Relaxed surfaces of Nb2Si (Pnma)

Miller indices refer to the conventional cell with roughly a = 6.7 Å, b = 3.5 Å, c = 8.4 Å. A slab's termination, or an adsorbate's site, needn't be the most stable one. Unless it was free, the lattice is the bulk crystal's, which may come from another functional.

A (112) slab (40 Nb and 20 Si atoms), relaxed in r2SCAN:
60
Lattice="7.608 0 0 3.2337 10.4234 0 0 0 26.173" pbc="T T F"
Si 4.184 1.862 7.347
Nb 5.781 3.861 7.526
Si 10.617 9.879 7.497
Nb 1.743 1.287 8.001
Nb 2.695 7.354 8.051
Nb 5.236 8.647 8.118
Nb 7.628 6.447 8.323
Si 5.055 6.108 8.418
Nb 8.009 9.732 8.353
Si 8.177 3.712 8.545
Nb 3.156 4.267 8.594
Nb 6.594 1.605 8.768
Si 5.941 10.349 9.913
Nb 4.153 2.07 9.956
Si 8.959 8.017 10.076
Nb 3.395 9.798 10.265
Nb 6.088 4.415 10.394
Nb 8.79 5.48 10.544
Nb 3.68 6.755 10.57
Nb 6.377 7.792 10.682
Nb 1.439 2.451 10.914
Si 3.554 4.27 11.195
Si 6.505 1.881 11.3
Nb 8.26 10.205 11.258
Nb 2.557 0.207 12.43
Si 4.323 8.535 12.374
Si 7.322 6.152 12.538
Nb 9.367 7.948 12.744
Nb 4.475 2.594 12.994
Nb 7.188 3.654 13.044
Nb 2.037 4.91 13.129
Nb 4.75 5.971 13.179
Nb 7.466 0.617 13.429
Si 1.903 2.413 13.635
Nb 6.668 8.358 13.743
Si 4.902 0.029 13.799
Si 2.72 6.684 14.873
Nb 4.199 8.783 14.915
Si 5.67 4.294 14.978
Nb 7.786 6.114 15.259
Nb 2.848 0.772 15.491
Nb 5.545 1.81 15.603
Nb 8.043 3.085 15.629
Nb 3.137 4.15 15.779
Nb 9.064 9.19 15.908
Si 0.265 0.547 16.097
Nb 5.072 6.495 16.217
Si 6.517 8.639 16.26
Nb 2.631 6.96 17.405
Nb 6.069 4.298 17.579
Si 8.655 4.853 17.628
Si 4.169 2.457 17.755
Nb 4.449 9.256 17.82
Nb 1.596 2.118 17.85
Nb 6.53 1.211 18.122
Nb 7.222 10.341 18.055
Nb 7.482 7.278 18.172
Nb 3.444 4.704 18.647
Si 9.449 9.109 18.676
Si 5.041 6.703 18.826

A (210) slab (40 Nb and 20 Si atoms), relaxed in r2SCAN:
60
Lattice="8.3606 0 0 0 9.7357 0 0 0 25.7107" pbc="T T F"
Si 0.999 0.42 7.364
Si 3.182 5.288 7.364
Nb 2.608 2.713 7.832
Nb 1.573 7.581 7.832
Nb 0.628 4.86 7.948
Nb 3.553 9.728 7.948
Nb 7.887 2.428 8.088
Nb 4.654 7.296 8.088
Si 5.379 1.801 8.365
Si 7.162 6.669 8.365
Nb 5.488 4.464 8.497
Nb 7.053 9.332 8.497
Si 1.145 3.061 9.924
Si 3.035 7.929 9.924
Nb 1.435 0.408 10.053
Nb 2.746 5.275 10.053
Nb 3.678 2.545 10.333
Nb 0.503 7.413 10.333
Nb 4.724 0.019 10.431
Nb 7.816 4.887 10.431
Nb 6.953 2.121 10.79
Nb 5.588 6.989 10.79
Si 5.351 4.348 11.047
Si 7.19 9.216 11.047
Si 3.034 0.713 12.255
Si 1.147 5.581 12.255
Nb 1.419 2.951 12.493
Nb 2.761 7.819 12.493
Nb 0.538 0.198 12.794
Nb 3.643 5.066 12.794
Nb 4.718 2.515 12.917
Nb 7.823 7.383 12.917
Nb 6.941 4.629 13.217
Nb 5.6 9.497 13.217
Si 7.214 2 13.456
Si 5.327 6.868 13.456
Si 3.009 3.233 14.663
Si 1.171 8.1 14.663
Nb 2.772 0.592 14.921
Nb 1.408 5.46 14.921
Nb 0.544 2.694 15.28
Nb 3.636 7.562 15.28
Nb 7.858 0.168 15.377
Nb 4.683 5.036 15.377
Nb 5.615 2.305 15.658
Nb 6.926 7.173 15.658
Si 7.215 4.52 15.787
Si 5.326 9.387 15.787
Nb 2.872 3.117 17.214
Nb 1.308 7.984 17.214
Si 1.199 0.912 17.346
Si 2.981 5.78 17.346
Nb 3.707 0.285 17.623
Nb 0.473 5.153 17.623
Nb 7.733 2.72 17.763
Nb 4.808 7.588 17.763
Nb 6.788 0 17.878
Nb 5.753 4.868 17.878
Si 5.179 2.293 18.346
Si 7.362 7.161 18.346

A (101) slab (16 Nb and 8 Si atoms), relaxed in r2SCAN:
24
Lattice="3.5073 0 0 0 10.7462 0 0 0 24.147" pbc="T T F"
Si 0.877 8.512 7.32
Nb 2.63 10.41 7.751
Nb 0.877 5.553 8.217
Nb 2.63 3.241 8.292
Si 0.877 1.321 8.793
Nb 2.63 7.565 9.018
Nb 0.877 9.633 9.855
Si 2.63 5.211 10.118
Nb 0.877 3.384 10.432
Nb 2.63 0.936 10.946
Nb 0.877 6.655 11.446
Si 2.63 8.752 11.499
Si 0.877 1.995 12.648
Nb 2.63 4.091 12.701
Nb 0.877 9.81 13.201
Nb 2.63 7.362 13.715
Si 0.877 5.535 14.029
Nb 2.63 1.113 14.292
Nb 0.877 3.181 15.129
Si 2.63 9.425 15.354
Nb 2.63 5.193 15.93
Nb 0.877 7.506 15.855
Nb 0.877 0.336 16.396
Si 2.63 2.234 16.827

A (311) slab (48 Nb and 24 Si atoms), relaxed in r2SCAN:
72
Lattice="9.0665 0 0 -4.0702 11.8204 0 0 0 25.6793" pbc="T T F"
Nb -0.187 11.265 7.744
Nb 4.786 2.18 7.901
Si -2.857 9.602 7.867
Si 1.973 9.672 8.001
Nb 5.657 7.076 8.085
Nb -0.466 8.582 8.079
Si 6.092 4.49 8.389
Nb -0.803 5.9 8.443
Si 1.329 4.434 8.471
Nb 6.613 0.331 8.581
Nb 2.111 7.129 8.814
Nb -0.853 3.027 9.218
Nb 2.426 2.14 9.374
Si -0.082 0.541 9.616
Nb 3.709 4.878 9.569
Nb 4.085 9.728 9.625
Nb -1.879 11.106 9.833
Si 4.503 0.521 9.954
Nb -2.182 8.386 10.244
Si 4.564 7.179 10.326
Nb 5.372 2.85 10.426
Si 0.052 7.2 10.402
Nb 0.841 9.798 10.511
Nb 6.767 5.581 10.904
Nb 0.942 4.798 11.156
Nb 6.878 0.575 11.478
Nb 2.346 7.533 11.507
Nb 0.812 1.95 11.688
Si 3.118 3.201 11.688
Si 7.643 3.194 11.712
Nb -3.545 11.067 12.036
Si 3.234 9.861 12.134
Si -1.307 9.837 12.178
Nb 3.567 0.65 12.343
Nb 4 5.482 12.328
Nb 5.364 8.21 12.702
Nb -0.367 7.467 12.977
Nb 5.5 3.206 13.336
Nb 0.996 10.195 13.351
Si 1.763 5.815 13.545
Si 6.303 5.84 13.501
Nb -0.525 4.61 13.643
Si 1.423 0.662 13.967
Si 5.949 0.655 13.991
Nb 8.254 1.906 13.992
Nb 2.189 3.281 14.201
Nb 2.65 8.144 14.172
Nb 4.054 10.879 14.524
Nb -1.771 10.095 14.776
Nb 4.156 5.878 15.168
Nb 3.694 1.006 15.254
Si 4.944 8.476 15.277
Nb -1.889 7.291 15.435
Si 0.432 8.497 15.353
Si 4.564 3.335 15.725
Nb 6.876 4.57 15.847
Si 0.082 3.315 16.063
Nb 0.911 5.949 16.055
Nb 1.288 10.799 16.11
Nb 6.64 1.716 16.306
Nb 0.853 0.83 16.461
Nb 2.885 8.547 16.865
Nb 2.453 3.525 17.098
Nb -3.267 9.777 17.237
Si 3.668 11.243 17.209
Si -1.096 11.187 17.29
Nb 5.463 7.095 17.601
Nb -0.661 8.601 17.594
Si 3.023 6.005 17.678
Nb 4.281 1.676 17.778
Si -1.213 6.075 17.812
Nb 5.183 4.412 17.936

A (212) slab (40 Nb and 20 Si atoms), relaxed in r2SCAN:
60
Lattice="9.7357 0 0 -4.6818 9.6727 0 0 0 25.2695" pbc="T T F"
Si -3.854 8.646 7.419
Nb 3.289 9.061 7.732
Si 5.513 0.466 8.169
Nb 4.994 6.276 8.155
Nb 2.869 0.488 8.307
Nb 0.105 1.331 8.314
Si 2.054 3.027 8.404
Nb 7.382 2.268 8.608
Nb -2.171 7.105 8.731
Nb 4.64 3.19 9.002
Si 6.885 4.709 9.274
Nb -0.228 4.348 9.581
Si 3.235 7.368 9.615
Nb 0.608 7.804 9.572
Nb 2.506 4.968 10.117
Nb -4.251 8.848 10.193
Nb 7.384 0.146 10.314
Si -1.629 8.909 10.499
Si -0.575 1.946 10.647
Nb 4.823 1.108 10.718
Nb 5.086 5.842 10.802
Nb 2.109 2.017 10.971
Nb -1.913 6.452 11.537
Nb 6.958 3.23 11.588
Si 4.331 3.507 11.57
Si 0.744 6.154 11.586
Nb -0.011 3.816 12.321
Nb 2.971 7.65 12.268
Nb 0.212 8.576 12.426
Si 5.604 7.698 12.575
Si 6.659 0.752 12.695
Nb -2.367 9.546 12.844
Nb 2.538 4.633 12.948
Nb 9.291 0.799 13.001
Nb 4.44 1.997 13.732
Si 1.783 2.296 13.684
Si -1.804 4.942 13.699
Nb 5.304 5.22 13.681
Nb 0.418 6.433 14.299
Nb 7.177 2.608 14.468
Si 3.102 6.503 14.623
Nb -2.296 7.342 14.551
Si -0.525 9.214 14.771
Nb 4.879 8.304 14.955
Nb 2.096 9.275 15.076
Nb 0.021 3.482 15.153
Nb 1.919 0.645 15.697
Si 9.027 1.082 15.655
Nb 2.755 4.102 15.689
Si 5.378 3.741 15.995
Nb -2.113 5.26 16.267
Nb 4.698 1.345 16.538
Nb 4.881 6.182 16.661
Si 0.473 5.423 16.866
Nb 2.422 7.119 16.956
Nb -0.342 7.961 16.963
Nb 7.269 2.173 17.115
Si -2.986 7.983 17.1
Nb 4.292 9.061 17.537
Si 1.699 9.476 17.851

A (103) slab (32 Nb and 16 Si atoms), relaxed in r2SCAN:
48
Lattice="3.5073 0 0 0 21.9118 0 0 0 24.1976" pbc="T T F"
Nb 2.63 1.007 7.409
Si 2.63 7.445 7.418
Si 2.63 3.736 7.848
Nb 0.877 13.618 8.119
Nb 2.63 11.513 8.277
Nb 0.877 5.556 8.489
Nb 0.877 9.16 8.492
Nb 2.63 15.774 8.453
Nb 2.63 19.649 8.456
Si 0.877 21.567 8.7
Si 0.877 17.682 8.81
Nb 0.877 2.269 9.032
Nb 2.63 7.217 10.019
Si 2.63 13.601 9.966
Si 2.63 9.909 10.341
Nb 2.63 0.321 10.709
Nb 2.63 3.983 10.721
Nb 0.877 19.815 10.653
Nb 0.877 11.783 10.851
Nb 2.63 17.649 10.872
Nb 0.877 15.352 10.963
Si 0.877 5.85 11.281
Si 0.877 2.083 11.657
Nb 0.877 8.57 11.663
Nb 2.63 13.342 12.535
Si 2.63 19.828 12.541
Si 2.63 16.062 12.917
Nb 2.63 6.56 13.235
Nb 0.877 4.263 13.326
Nb 2.63 10.128 13.346
Nb 2.63 2.096 13.545
Nb 0.877 17.928 13.477
Nb 0.877 21.591 13.489
Si 0.877 12.003 13.857
Si 0.877 8.311 14.232
Nb 0.877 14.695 14.178
Nb 2.63 19.643 15.166
Si 2.63 4.23 15.388
Si 2.63 0.345 15.497
Nb 0.877 2.262 15.741
Nb 0.877 6.138 15.745
Nb 2.63 12.752 15.705
Nb 2.63 16.356 15.708
Nb 0.877 10.399 15.921
Nb 2.63 8.294 16.079
Si 0.877 18.175 16.35
Si 0.877 14.467 16.779
Nb 0.877 20.905 16.789

A (211) slab (40 Nb and 20 Si atoms), relaxed in r2SCAN:
60
Lattice="9.0665 0 0 -2.7135 9.3499 0 0 0 26.0385" pbc="T T F"
Nb 6.706 1.476 7.526
Si 1.35 5.784 8.049
Si 6.032 5.835 8.027
Nb 5.54 8.518 8.187
Nb -0.826 7.151 8.315
Si 0.001 1.746 8.39
Nb 2.197 0.422 8.471
Nb -0.834 4.248 8.54
Si 4.442 1.646 8.565
Nb 2.32 3.372 8.592
Nb 2.176 8.389 8.87
Nb 3.7 6.011 9.237
Nb 5.352 3.82 9.577
Nb 6.857 1.389 10.205
Si 0.059 8.084 10.477
Si 4.596 8.078 10.466
Nb -2.178 9.321 10.566
Nb 0.951 5.585 10.732
Nb 6.775 6.412 10.69
Nb 0.808 2.72 10.754
Si 3.159 3.912 10.972
Si 7.574 3.899 10.972
Nb 3.556 1.272 11.081
Nb 2.354 8.211 11.639
Nb 4 6.026 12.065
Nb 5.471 3.595 12.614
Si 5.953 0.995 12.737
Si 1.416 0.97 12.753
Nb 8.247 2.185 12.935
Nb -0.396 7.837 13.045
Nb 5.393 8.626 12.994
Nb -0.537 4.927 13.103
Si 1.757 6.117 13.302
Si 6.294 6.143 13.286
Nb 2.239 3.517 13.425
Nb 3.71 1.086 13.974
Nb 2.642 8.251 14.399
Nb 4.153 5.84 14.958
Si 0.136 3.213 15.067
Si 4.551 3.201 15.066
Nb 0.935 0.701 15.349
Nb 6.759 1.527 15.307
Nb 6.901 4.393 15.285
Nb -1.892 7.141 15.473
Si 0.401 8.385 15.573
Si 4.937 8.379 15.562
Nb 0.853 5.723 15.833
Nb 2.358 3.293 16.461
Nb 4.01 1.102 16.802
Nb 2.821 8.073 17.168
Nb 5.39 3.74 17.447
Nb -0.523 2.865 17.499
Si 3.268 5.467 17.473
Si -1.357 5.366 17.648
Nb 5.513 6.691 17.568
Nb 5.822 9.312 17.724
Nb -0.544 7.945 17.851
Si 1.677 1.277 18.012
Si 6.36 1.328 17.99
Nb 1.004 5.636 18.512

A (001) slab (16 Nb and 8 Si atoms), relaxed in r2SCAN:
24
Lattice="3.5073 0 0 0 6.7514 0 0 0 30.1744" pbc="T T F"
Si 0.877 1.532 7.661
Nb 2.63 6.455 7.776
Nb 0.877 4.339 8.278
Nb 2.63 2.469 9.287
Si 2.63 5.055 10.007
Nb 0.877 0.281 10.263
Nb 0.877 3.682 11.554
Si 2.63 1.712 11.797
Nb 2.63 5.833 12.48
Nb 0.877 0.96 13.515
Si 0.877 5.08 14.175
Nb 2.63 3.112 14.431
Nb 2.63 6.487 15.744
Si 0.877 1.704 15.999
Nb 0.877 4.336 16.659
Nb 2.63 2.457 17.695
Si 2.63 5.087 18.377
Nb 0.877 0.306 18.621
Nb 0.877 3.657 19.912
Si 2.63 1.679 20.167
Nb 2.63 5.845 20.888
Nb 0.877 0.963 21.896
Nb 2.63 3.08 22.398
Si 0.877 4.907 22.514

A (013) slab (40 Nb and 20 Si atoms), relaxed in r2SCAN:
60
Lattice="6.7514 0 0 0 13.439 0 0 0 24.5465" pbc="T T F"
Si 1.842 0.106 7.499
Si 1.533 6.826 7.499
Nb 2.951 4.547 7.681
Nb 0.425 11.266 7.681
Nb 0.903 2.513 7.861
Nb 2.473 9.233 7.861
Nb 5.816 0.398 8.035
Nb 4.311 7.117 8.035
Si 5.09 2.996 8.07
Si 5.037 9.715 8.07
Nb 6.475 5.303 8.626
Nb 3.652 12.022 8.626
Nb 3.088 1.731 9.548
Nb 0.287 8.451 9.548
Si 1.641 4.051 9.799
Si 1.735 10.771 9.799
Nb 2.453 6.515 9.963
Nb 0.923 13.234 9.963
Nb 4.305 4.455 10.217
Nb 5.822 11.174 10.217
Si 5.037 0.171 10.441
Si 5.09 6.891 10.441
Nb 6.439 2.498 10.553
Nb 3.688 9.218 10.553
Nb 0.306 5.69 11.752
Nb 3.069 12.409 11.752
Si 1.675 1.34 11.907
Si 1.701 8.06 11.907
Nb 2.445 3.76 12.169
Nb 0.931 10.48 12.169
Nb 4.307 1.732 12.377
Nb 5.82 8.451 12.377
Si 5.076 4.152 12.64
Si 5.051 10.871 12.64
Nb 3.682 6.522 12.794
Nb 6.445 13.241 12.794
Nb 0.312 2.994 13.993
Nb 3.064 9.713 13.993
Si 1.715 5.321 14.106
Si 1.661 12.04 14.106
Nb 2.446 1.037 14.33
Nb 0.93 7.757 14.33
Nb 5.828 5.696 14.584
Nb 4.299 12.416 14.584
Si 5.111 1.44 14.748
Si 5.016 8.16 14.748
Nb 3.663 3.76 14.999
Nb 6.464 10.48 14.999
Nb 0.276 0.189 15.921
Nb 3.1 6.908 15.921
Si 1.661 2.496 16.476
Nb 0.935 5.094 16.512
Si 1.715 9.215 16.476
Nb 2.441 11.813 16.512
Nb 5.849 2.979 16.685
Nb 4.278 9.698 16.685
Nb 3.801 0.945 16.865
Nb 6.326 7.665 16.865
Si 4.909 5.385 17.048
Si 5.218 12.105 17.048

A (102) slab (24 Nb and 12 Si atoms), relaxed in r2SCAN with the first 14 atoms held:
36
Lattice="3.5073 0 0 0 15.8815 0 0 0 25.0134" pbc="T T F"
Nb 0.877 12.862 10.515
Nb 0.877 3.898 10.944
Nb 2.63 6.201 11.308
Nb 0.877 8.342 11.402
Nb 2.63 10.645 11.766
Nb 2.63 1.681 12.195
Nb 2.63 14.214 12.415
Si 2.63 4.261 13.029
Si 0.877 12.185 13.019
Si 0.877 0.14 13.235
Si 2.63 8.098 13.245
Nb 0.877 6.069 13.849
Nb 0.877 2.72 14.069
Nb 0.877 9.638 14.498
Nb 0.877 14.187 7.725
Nb 2.63 0.441 7.762
Nb 0.877 2.61 7.886
Nb 2.63 4.668 8.525
Nb 2.63 12.026 8.527
Nb 2.63 8.459 9.187
Si 0.877 6.458 9.283
Si 0.877 10.359 9.624
Si 2.63 14.478 9.604
Si 2.63 2.309 9.7
Nb 0.877 0.383 10.33
Nb 2.63 11.924 14.857
Nb 0.877 14.113 15.017
Nb 2.63 0.555 15.287
Nb 2.63 4.113 15.819
Nb 2.63 7.441 15.813
Si 0.877 2.082 16.596
Si 2.63 9.965 16.613
Si 0.877 5.796 16.743
Si 2.63 13.77 16.906
Nb 0.877 11.84 17.121
Nb 0.877 8.393 17.617

A (104) slab (48 Nb and 24 Si atoms), relaxed in r2SCAN with the first 29 atoms held:
72
Lattice="3.5073 0 0 0 28.27 0 0 0 26.9885" pbc="T T F"
Nb 2.63 13.043 11.383
Si 2.63 4.5 11.459
Si 0.877 18.616 11.453
Nb 0.877 10.722 11.611
Nb 0.877 21.323 11.612
Nb 2.63 8.626 12.057
Nb 2.63 26.295 12.056
Si 2.63 0.732 12.214
Si 0.877 14.848 12.209
Nb 0.877 6.305 12.284
Nb 0.877 2.688 12.554
Nb 2.63 23.109 13.111
Nb 2.63 19.492 13.38
Si 2.63 10.949 13.456
Si 0.877 25.065 13.45
Nb 0.877 17.171 13.607
Nb 0.877 27.772 13.609
Nb 2.63 4.475 14.053
Nb 2.63 15.076 14.054
Si 2.63 7.181 14.211
Si 0.877 21.298 14.205
Nb 0.877 12.755 14.281
Nb 0.877 9.137 14.55
Nb 2.63 1.289 15.107
Si 0.877 3.245 15.447
Nb 2.63 25.942 15.377
Si 2.63 17.398 15.452
Nb 0.877 5.951 15.605
Nb 0.877 23.621 15.604
Si 2.63 19.868 7.474
Nb 0.877 26.011 7.642
Nb 2.63 28.196 7.762
Nb 2.63 13.459 8.042
Nb 2.63 23.967 7.99
Si 0.877 1.735 8.204
Si 2.63 16.204 8.261
Nb 0.877 21.666 8.431
Nb 0.877 18.078 8.704
Nb 2.63 10.296 9.422
Si 0.877 12.213 9.435
Si 2.63 26.217 9.48
Nb 0.877 4.34 9.604
Nb 0.877 14.847 9.563
Nb 2.63 6.531 9.769
Nb 2.63 2.206 10.02
Si 0.877 8.414 10.006
Nb 2.63 19.858 10.09
Si 2.63 22.579 10.213
Nb 0.877 28.055 10.301
Nb 0.877 24.5 10.517
Nb 2.63 16.694 11.108
Nb 2.63 10.909 16.117
Nb 2.63 21.543 16.064
Si 2.63 13.596 16.178
Si 0.877 27.819 16.173
Nb 0.877 19.187 16.266
Nb 0.877 15.562 16.518
Nb 2.63 7.688 16.994
Nb 2.63 4.11 17.249
Si 0.877 9.541 17.357
Nb 0.877 1.79 17.646
Nb 0.877 12.436 17.644
Si 2.63 23.897 17.635
Nb 0.877 25.814 17.896
Nb 2.63 27.984 18.013
Nb 2.63 17.445 18.09
Si 0.877 5.89 18.221
Si 2.63 20.064 18.219
Nb 0.877 21.985 18.235
Nb 2.63 14.344 18.712
Si 0.877 16.069 19.389
Nb 0.877 18.838 19.602

A (213) slab (48 Nb and 24 Si atoms), relaxed in r2SCAN with the first 30 atoms held:
72
Lattice="9.7357 0 0 -2.1549 11.0968 0 0 0 26.1051" pbc="T T F"
Nb 4.851 1.237 11.042
Si 9.204 2.078 11.065
Si 3.245 7.636 11.055
Nb 0.616 7.961 11.07
Nb 2.51 5.197 11.27
Nb 2.097 2.137 11.385
Nb 5.484 8.96 11.942
Nb 5.07 5.899 12.057
Nb 6.965 3.136 12.258
Si 4.336 3.461 12.272
Si -1.623 9.019 12.262
Nb 2.73 9.86 12.285
Si 6.677 0.479 12.898
Si 0.718 6.036 12.887
Nb 7.825 6.361 12.902
Nb 0.169 10.734 12.875
Nb -0.017 3.598 13.103
Nb 9.306 0.537 13.218
Nb 2.957 7.361 13.774
Nb 2.544 4.3 13.89
Nb 4.438 1.537 14.09
Si 1.809 1.862 14.105
Si 5.586 7.42 14.094
Nb 0.203 8.261 14.118
Si 7.927 4.437 14.72
Nb 5.298 4.762 14.735
Nb 7.378 9.135 14.707
Si 1.995 9.976 14.73
Nb 7.192 1.999 14.935
Nb 4.624 10.035 15.05
Si -1.264 10.98 7.373
Nb 7.616 8.573 7.695
Nb 8.023 0.137 7.786
Si 5.523 1.086 8.413
Nb 0.35 9.129 8.365
Nb 2.898 1.147 8.563
Si -0.306 6.661 8.625
Nb 0.111 2.002 8.654
Nb 2.207 6.465 8.9
Si 2.076 3.658 9.069
Nb 7.342 2.78 9.223
Si 5.733 9.164 9.265
Nb 4.946 6.721 9.413
Nb 3.12 9.595 9.35
Nb 4.636 3.695 9.713
Nb -1.718 10.554 10.123
Nb 7.588 7.503 10.185
Si 6.871 5.04 10.336
Nb 7.404 0.366 10.444
Nb -0.206 4.735 10.449
Si 0.898 10.564 10.451
Nb 0.427 5.774 15.545
Nb 0.04 2.704 15.783
Nb -0.246 11.021 15.805
Si 9.008 0.266 15.907
Si 3.085 5.863 15.914
Nb 7.486 6.672 15.928
Nb 2.753 3.289 16.469
Nb 4.882 7.556 16.58
Si 5.413 2.834 16.667
Nb 2.089 8.337 16.71
Si -0.501 8.571 16.684
Nb 4.661 0.418 16.761
Nb 7.662 4.271 17.259
Nb 7.26 1.098 17.505
Nb 6.803 9.328 17.503
Nb 4.875 5.079 17.722
Si 0.561 4.22 17.816
Si 4.16 9.775 17.791
Nb 2.328 6.024 18.288
Nb -0.368 6.581 18.271
Si 6.734 6.726 18.495
